Relaxed crystal structures

YbZrO3 (R-3), relaxed in r2SCAN:
{"group": "R-3", "cell": {"a": 5.592, "c": 15.115}, "sites": [["Yb", "6c", 0, 0, 0.3624], ["Zr", "6c", 0, 0, 0.1492], ["O", "18f", 0.3103, 0.0311, 0.2445]]}

YbZr2O5 (Cmcm), relaxed in r2SCAN:
{"group": "Cmcm", "cell": {"a": 4.001, "b": 10.759, "c": 10.993}, "sites": [["Yb", "4c", 0, 0.1935, 0.25], ["Zr", "8f", 0, 0.1339, 0.5645], ["O", "4c", 0, 0.7958, 0.25], ["O", "8f", 0, 0.0458, 0.1076], ["O", "8f", 0, 0.3072, 0.0589]]}

Yb2Zr3O8 (C2/m), relaxed in r2SCAN:
{"group": "C2/m", "cell": {"a": 11.215, "b": 6.512, "c": 5.412, "beta": 111.56}, "sites": [["Yb", "4i", 0.2203, 0.5, 0.653], ["Zr", "2c", 0, 0, 0.5], ["Zr", "4g", 0, 0.2637, 0], ["O", "8j", 0.1142, 0.2193, 0.4024], ["O", "4i", 0.1034, 0, 0.9183], ["O", "4i", 0.1035, 0.5, 0.9254]]}

Ba2Zr3O8 (C2/m), relaxed in r2SCAN:
{"group": "C2/m", "cell": {"a": 12.542, "b": 6.629, "c": 5.563, "beta": 110.57}, "sites": [["Ba", "4i", 0.2186, 0.5, 0.6647], ["Zr", "2c", 0, 0, 0.5], ["Zr", "4g", 0, 0.2618, 0], ["O", "8j", 0.0957, 0.2146, 0.3859], ["O", "4i", 0.0912, 0, 0.9028], ["O", "4i", 0.1009, 0.5, 0.9731]]}

CeZr2O6 (P42/nmc), relaxed in r2SCAN:
{"group": "P4_2/nmc", "origin": 1, "cell": {"a": 3.675, "c": 15.918}, "sites": [["Ce", "2a", 0, 0, 0], ["Zr", "4c", 0, 0, 0.3305], ["O", "4d", 0, 0.5, 0.0768], ["O", "4d", 0, 0.5, 0.2362], ["O", "4d", 0, 0.5, 0.3974]]}
